Relaxed structures from a DFT study of an O vacancy near the interface of amorphous Al2O3 on amorphous In3GaZn2O8

They can include metastable forms and reference structures, such as a clean host or a free molecule. Learned potentials proposed many of the starting structures, and made any amorphous part.

A periodic cell (Al104Ga20In60O315Zn40, charge +1, net moment 1 μB), relaxed in HSE06:
539
Lattice="11 11 0 -11 11 0 0 0 26.1985" pbc="T T T"
O -3.459 9.466 0.244
O 7.54 9.465 0.246
O 0.335 10.056 0.204
O 0.333 21.059 0.206
In -2.758 3.522 0.4
In -2.759 14.521 0.412
O -5.472 7.18 0.601
O 5.527 7.177 0.6
In 2.582 3.749 0.659
In 2.587 14.747 0.66
Zn -4.068 11.225 0.806
Zn 6.938 11.227 0.808
Zn -7.397 11.337 0.773
Zn 3.609 11.334 0.777
O -1.754 5.166 1.021
Ga -5.258 5.3 1.043
O -1.751 16.168 1.023
Ga -5.26 16.298 1.046
In 3.464 7.463 1.097
O 1.315 7.706 1.136
In -1.616 9.088 1.083
O -5.002 14.195 1.141
O 6 14.192 1.136
In 3.465 18.464 1.097
O 1.313 18.707 1.138
In -1.617 20.088 1.085
O 3.87 5.219 1.415
In 0.103 6.005 1.419
O 3.872 16.22 1.415
In 0.108 17.003 1.427
Zn 0.057 2.414 1.614
Zn 0.061 13.415 1.62
O -1.815 2.255 1.71
O -7.73 9.67 1.746
O 3.271 9.667 1.748
O -1.81 13.256 1.716
O -7.698 13.033 1.917
O 3.302 13.033 1.919
Zn -9.666 9.709 1.953
Zn 1.334 9.71 1.951
O 1.051 3.973 2.272
O 1.053 14.976 2.277
O -1.535 7.485 2.402
O -5.14 11.13 2.429
O 5.859 11.131 2.428
O -1.537 18.487 2.407
O -2.14 10.497 2.579
O 8.858 10.499 2.577
O -10.133 11.791 2.569
O 0.867 11.792 2.573
O -4.469 5.669 2.748
Zn -2.53 5.724 2.721
O -4.467 16.67 2.748
Zn -2.528 16.725 2.723
In -5.639 13.127 2.775
In 5.363 13.13 2.773
O -7.085 7.262 3.151
O 3.917 7.259 3.152
Zn 4.123 5.169 3.419
Zn 4.127 16.171 3.419
Zn -2.124 2.706 3.543
Ga -0.67 11.085 3.501
Ga 10.329 11.086 3.497
Ga -8.65 12.533 3.474
Ga 2.35 12.536 3.478
Zn -2.12 13.705 3.549
O 0.572 6.496 3.61
In -6.741 9.439 3.581
O 0.251 9.436 3.632
In 4.256 9.436 3.585
O 0.571 17.5 3.616
O 0.249 20.437 3.635
O -1.559 4.491 4.021
O -3.836 12.958 3.953
O 7.163 12.958 3.955
O -1.558 15.492 4.024
Ga -0.796 7.729 4.112
Ga -0.799 18.732 4.116
O -4.864 8.93 4.193
O 6.134 8.93 4.191
In -3.743 10.698 4.156
In 7.252 10.7 4.155
O -6.266 14.504 4.18
O 4.734 14.505 4.178
In 0.648 4.43 4.312
Zn 2.317 7.093 4.296
O -7.476 11.341 4.288
O 3.518 11.337 4.29
In 0.649 15.432 4.317
Zn 2.319 18.097 4.297
O -0.964 1.469 4.617
In -4.573 6.903 4.579
In 6.425 6.902 4.577
O -0.961 12.469 4.622
O 2.667 5.261 4.834
O 2.668 16.263 4.834
O 1.77 2.574 4.88
O 1.769 13.576 4.885
O -2.462 7.137 4.996
O -2.466 18.137 5
O -8.063 8.696 5.231
O 2.939 8.689 5.233
Zn 1.183 9.484 5.383
Zn 1.178 20.482 5.389
O -2.19 10.168 5.601
O 8.802 10.167 5.599
In -4.689 13.884 5.617
In 6.305 13.886 5.617
O -4.149 4.999 5.679
O -4.148 15.996 5.679
O -0.168 8.099 5.892
O -0.178 19.104 5.898
Zn -6.674 11.508 6.043
O -4.655 11.493 5.995
Zn 4.32 11.512 6.043
O 6.339 11.494 5.995
In -2.045 4.983 6.052
In -2.045 15.987 6.054
In 3.115 3.873 6.213
In 3.112 14.882 6.22
O 0.103 4.853 6.287
O -5.833 6.949 6.267
O 5.18 6.955 6.276
O 0.1 15.861 6.291
Zn 1.154 1.586 6.514
In -1.855 12.042 6.489
In 9.139 12.044 6.48
Zn 1.153 12.592 6.523
O -6.481 13.391 6.609
O 4.511 13.394 6.611
O -2.891 2.95 6.747
In -2.131 8.402 6.83
O -2.887 13.949 6.753
In -2.144 19.406 6.832
O -9.835 10.654 6.872
O 1.16 10.655 6.866
Zn 0.365 6.573 7.06
In -7.115 8.261 7.119
In 3.883 8.252 7.123
Zn 0.364 17.581 7.066
Zn -5.15 5.475 7.308
Zn -5.147 16.472 7.309
O -0.409 2.012 7.494
O -0.407 13.008 7.513
O -1.662 6.417 7.637
O -6.688 10.293 7.607
O 4.308 10.286 7.6
O -1.666 17.425 7.642
O 2.12 2.816 7.743
O 2.113 13.83 7.748
O 1.775 7.761 7.863
O 1.772 18.768 7.865
O -3.829 8.747 7.974
O 7.18 8.759 8.005
In -4.566 10.759 8.002
In 6.429 10.767 8.005
O 4.163 4.71 8.072
O 4.162 15.715 8.079
Ga 0.914 9.466 8.213
Ga 0.923 20.473 8.226
O -2.65 11.562 8.408
O 8.348 11.566 8.399
In -7.003 13.53 8.694
In 3.991 13.542 8.7
O -0.832 9.145 8.792
In -3.229 13.777 8.849
In 7.771 13.776 8.843
O -0.825 20.17 8.818
O -4.188 4.825 8.92
O -5.052 12.713 8.93
O 5.945 12.725 8.926
O -4.187 15.82 8.921
In 0.355 2.998 9.092
In 0.358 14.007 9.107
Zn -2.374 5.595 9.247
O -6.637 8.028 9.216
O 4.365 8.028 9.229
Zn -2.38 16.601 9.246
O -1.575 3.837 9.708
O -1.576 14.846 9.717
Zn 2.238 7.512 9.808
O -9.175 9.65 9.835
O 1.807 9.651 9.825
In 3.934 10.105 9.827
Zn 2.265 18.519 9.808
In -4.458 8.141 9.862
In 6.535 8.164 9.896
In -7.046 10.1 9.852
In 4.795 5.212 10.032
O -7.726 12.064 9.988
O 3.261 12.064 9.972
In 4.807 16.215 10.041
O -4.939 10.166 10.194
O 6.037 10.194 10.192
In -1.745 11.093 10.192
In 9.267 11.084 10.176
Ga -0.878 8.065 10.341
O -0.132 1.313 10.352
O 1.774 3.765 10.375
O -2.52 7.198 10.41
O -0.144 12.327 10.372
O 1.793 14.768 10.385
O -2.514 18.204 10.418
Ga -0.866 19.071 10.353
O 0.495 6.922 10.638
O 0.51 17.932 10.635
Zn -9.481 11.437 10.665
Zn 1.512 11.444 10.655
O -6.414 14.268 10.71
O 4.588 14.269 10.717
Zn -5.063 12.669 10.926
O -3.047 12.693 10.901
Zn 5.948 12.683 10.925
O 7.96 12.674 10.89
O 3.171 6.312 11.03
O 3.191 17.322 11.042
O -5.016 6.521 11.14
O 5.981 6.5 11.144
O -1.179 9.525 11.525
Ga -8.056 13.805 11.544
O -1.187 20.521 11.545
Ga 2.954 13.814 11.569
In 1.372 5.327 11.828
In 1.403 16.345 11.822
In -1.791 2.97 11.863
In -1.779 13.97 11.873
O -7.301 9.527 12.015
O 3.673 9.537 11.999
Zn -3.151 17.43 12.146
Zn -3.162 6.411 12.159
In 4.43 7.487 12.249
In -6.543 7.482 12.292
O -8.911 12.34 12.309
O 2.087 12.34 12.303
O -0.177 3.996 12.44
O -0.152 14.995 12.411
O -3.056 4.544 12.624
O 6.179 8.588 12.634
Zn 5.468 10.366 12.693
O -5.654 12.216 12.691
O 5.328 12.245 12.692
O -3.029 15.579 12.658
O 2.847 4.13 12.819
O -4.811 8.548 12.754
Zn -5.493 10.331 12.762
O 2.874 15.143 12.847
O -0.98 1.408 13.327
Ga -1.102 8.976 13.308
O -0.988 12.431 13.331
Ga -1.109 19.983 13.326
O -2.334 7.601 13.512
O -2.369 18.62 13.536
Ga 0.841 1.449 13.609
Ga 0.839 12.429 13.604
In -8.557 9.438 13.664
In 2.445 9.441 13.662
O 0.6 8.389 13.754
O 0.584 19.399 13.779
O 0.867 5.676 14.014
O 3.416 7.534 14
O 0.832 16.688 13.984
O 3.381 18.514 14.009
Al -0.001 15.189 14.133
Al -0.052 4.217 14.163
Ga -5.118 12.978 14.239
Ga 5.888 13.04 14.219
O -5.443 14.844 14.226
Al -3.705 15.223 14.217
Al -3.489 4.207 14.298
O 5.67 14.881 14.257
Zn 3.719 4.427 14.401
Zn 3.847 15.49 14.369
In 7.036 8.557 14.508
O 7.692 13.408 14.488
O -3.323 13.493 14.513
In -3.89 8.542 14.608
O -9.647 10.964 14.577
O 1.35 10.955 14.576
O -4.629 10.517 14.684
O 6.323 10.471 14.68
O 0.993 13.878 14.729
O 0.94 2.889 14.75
O -1.584 9.953 14.829
O 9.366 9.933 14.864
Al 0.712 7.09 14.957
Al 0.725 18.077 14.965
O -1.558 4.477 15.057
In -1.877 12.109 15.218
In 9.141 12.099 15.224
O -3.726 5.684 15.375
O -3.674 16.635 15.355
O -7.939 9.375 15.727
O 3.053 9.369 15.733
Al 3.609 7.619 15.841
O 4.028 5.767 15.907
O -0.824 7.256 15.873
Al -7.37 7.625 15.855
O 5.645 7.647 15.909
O 4.049 16.764 15.917
O -0.777 18.286 15.902
Al -2.039 5.952 15.966
O -5.386 7.68 15.951
O -5.766 12.563 15.96
O 5.254 12.573 15.952
O 1.901 6.879 16.214
O 1.915 17.862 16.213
O 3.004 3.537 16.284
Al -1.247 8.974 16.306
Al -9.154 10.541 16.275
Al 1.817 10.523 16.279
Al -4.844 11.066 16.324
Al 6.146 11.069 16.306
O 3.011 14.525 16.308
Al -2.307 17.449 16.263
Al -1.191 19.998 16.315
Al 5.741 5.81 16.371
Al -5.234 5.854 16.407
Al 1.213 2.642 16.513
Al 1.239 13.651 16.497
O 8.129 8.221 16.642
O -2.94 8.51 16.626
O -0.615 2.063 16.694
Al 2.344 5.196 16.713
O -0.618 13.11 16.651
Al 2.385 16.192 16.718
O 7.843 11.343 16.808
O -3.165 11.43 16.801
O 0.279 9.723 16.944
O 2.032 12.143 16.903
O -8.929 12.159 16.892
O 0.3 20.758 16.948
O 0.643 4.318 17.045
Al -6.478 13.863 16.971
Al 4.54 13.871 16.977
O 0.651 15.314 17.047
O -5.26 15.164 17.208
O 5.73 15.184 17.243
Al -1.229 3.579 17.399
O -5.508 9.846 17.402
O 5.501 9.817 17.371
Al -1.179 14.603 17.434
O -2.105 16.153 17.433
O -2.118 5.156 17.548
Al 6.481 8.242 17.484
Al -4.472 8.275 17.499
O 8.032 13.874 17.822
O 3.872 7.742 17.859
O -7.16 7.757 17.87
O -2.927 13.894 17.858
O -4.345 17.385 17.912
O -4.382 6.417 17.968
Al -3.739 4.451 18.122
Al -3.724 15.439 18.095
O -8.409 10.275 18.222
O 2.587 10.261 18.215
Al 4.077 9.406 18.335
Al 7.91 12.221 18.349
Al -6.919 9.409 18.35
Al -3.079 12.241 18.365
O 2.535 5.313 18.458
O 4.196 13.031 18.466
O -6.803 13.059 18.478
O 2.542 16.315 18.469
Al 0.828 9.633 18.682
Al 2.529 12.141 18.731
Al -8.461 12.152 18.73
Al 0.843 20.643 18.685
O 1.419 2.588 18.814
O 1.426 13.592 18.837
Al 2.704 6.972 18.953
Al 2.704 17.976 18.965
Al 1.091 4.384 19.097
O 6.451 11.604 19.147
Al 1.112 15.387 19.115
O -0.811 3.505 19.188
O 1.324 8.011 19.158
O 6.792 8.523 19.221
O -4.538 11.631 19.164
O -0.799 14.517 19.213
O 1.322 19.018 19.166
O -4.2 8.557 19.253
O -0.848 9.112 19.288
O -0.851 20.111 19.262
O 0.026 5.77 19.448
O -1.662 11.902 19.372
O 9.323 11.897 19.366
O 0.028 16.771 19.446
Al -0.122 1.868 19.549
O -10.222 11.225 19.571
O 0.792 11.226 19.57
Al -0.11 12.869 19.567
Al -3.806 6.826 19.696
Al -3.798 17.801 19.694
O -3.497 15.784 19.842
O -3.517 4.76 19.873
Al -0.349 7.454 19.911
Al -0.336 18.46 19.91
Al -1.583 5.061 19.951
O -2.092 6.829 20.025
Al -5.93 12.571 19.983
Al 5.065 12.558 19.977
Al -1.568 16.062 19.986
O -2.082 17.833 20.006
O -6.489 9.39 20.14
O 4.513 9.38 20.124
Al -4.641 10.016 20.293
Al 6.356 9.999 20.279
Al -1.528 10.372 20.273
Al 9.476 10.37 20.26
O -7.659 11.908 20.41
O 3.339 11.898 20.411
O 3.418 6.796 20.551
O 3.415 17.805 20.565
O 1.818 4.334 20.909
O -5.086 6.415 20.878
O 5.909 6.402 20.857
O 1.817 15.345 20.925
O 7.957 10.209 21.039
O -5.088 13.867 20.974
O 5.898 13.853 20.972
O -3.044 10.24 21.062
O 0.425 1.923 21.283
Al -6.189 7.795 21.304
Al 4.805 7.785 21.294
O 0.434 12.921 21.297
Al -4.899 15.659 21.344
Al 6.117 15.658 21.328
O -5.444 11.401 21.384
O 5.561 11.383 21.375
O -8.943 9.845 21.55
O 2.061 9.837 21.549
Al -7.226 10.506 21.484
Al 3.777 10.497 21.482
Al -10.066 11.211 21.481
Al 0.944 11.206 21.482
O -1.182 4.658 21.629
O 0.132 7.448 21.622
O 0.135 18.445 21.624
Al 2.919 5.519 21.651
O -0.604 10.43 21.747
O 10.39 10.424 21.742
O -1.178 15.661 21.651
Al 2.928 16.527 21.667
O 6.151 8.806 21.936
O -4.854 8.826 21.956
Al 1.347 3.12 22.098
Al 1.355 14.121 22.109
O 4.337 4.592 22.215
O 4.34 15.59 22.219
Al -4.501 12.703 22.317
Al 6.495 12.697 22.308
Al 1.673 8.174 22.393
Al 1.679 19.18 22.397
Al 0.083 5.777 22.523
Al 0.094 16.779 22.542
O -7.398 8.3 22.584
O 3.605 8.291 22.577
Al 7.528 9.598 22.637
Al -3.471 9.608 22.651
O -2.847 13.323 22.706
O 8.151 13.313 22.694
O -3.843 4.87 22.836
O 1.861 6.325 22.805
O -3.841 15.88 22.835
O 1.865 17.332 22.82
Al -2.198 4.128 22.983
O -8.266 13.437 23.019
O 2.739 13.432 23.023
Al -2.197 15.132 23.002
O 0.61 4.07 23.338
O -7.041 10.941 23.288
O 3.963 10.933 23.286
O 0.616 15.071 23.349
Al -0.582 10.008 23.438
O -10.002 11.432 23.431
O 1.005 11.424 23.437
Al -0.588 21.004 23.435
O -2.057 8.92 23.466
O 7.001 11.095 23.543
Al -6.881 14.413 23.525
Al 4.127 14.408 23.523
O -2.061 19.912 23.459
O -4.001 11.106 23.554
O -5.437 13.403 23.69
O 5.564 13.388 23.689
O -1.227 5.906 23.752
O -1.225 16.906 23.764
O 0.71 8.814 23.859
Al -8.372 11.875 23.882
Al 2.634 11.869 23.885
O 0.708 19.818 23.86
O 4.969 6.45 24.068
O -6.03 6.455 24.071
Al -4.487 5.776 24.236
Al -6.896 7.92 24.215
Al 4.105 7.916 24.21
Al -4.488 16.777 24.243
Al -5.613 10.816 24.339
Al 5.392 10.814 24.336
Al -2.455 12.54 24.27
Al 8.544 12.538 24.261
Al -1.797 7.396 24.41
Al -1.799 18.398 24.416
O -1.673 3.37 24.602
O -1.185 11.334 24.565
O 9.811 11.329 24.56
O -1.67 14.371 24.615
O -3.49 7.133 24.832
O -5.652 9.114 24.807
O 5.351 9.108 24.8
O -3.49 18.131 24.837
Al 0.061 3.83 24.971
Al 0.066 14.829 24.982
O 2.781 8.05 25.345
O -7.007 14.389 25.306
O 3.997 14.385 25.304
O 2.779 19.054 25.348
Al 0.514 0.591 25.358
Al 0.52 11.591 25.361
O -4.424 4.637 25.588
Al 0.979 8.405 25.622
O -8.67 11.608 25.553
O 2.337 11.605 25.556
O -3.555 12.797 25.649
O 7.446 12.793 25.642
Al -5.33 13.582 25.594
Al 5.671 13.575 25.592
O -4.424 15.634 25.59
Al 0.978 19.409 25.624
O -0.781 7.782 25.789
Al -4.495 8.223 25.814
Al 6.504 8.223 25.817
O -5.827 11.765 25.827
O 5.176 11.758 25.826
O -0.783 18.787 25.79
O 0.43 2.308 25.853
O 0.439 13.308 25.859
O 1.011 4.921 25.979
O 1.015 15.922 25.985
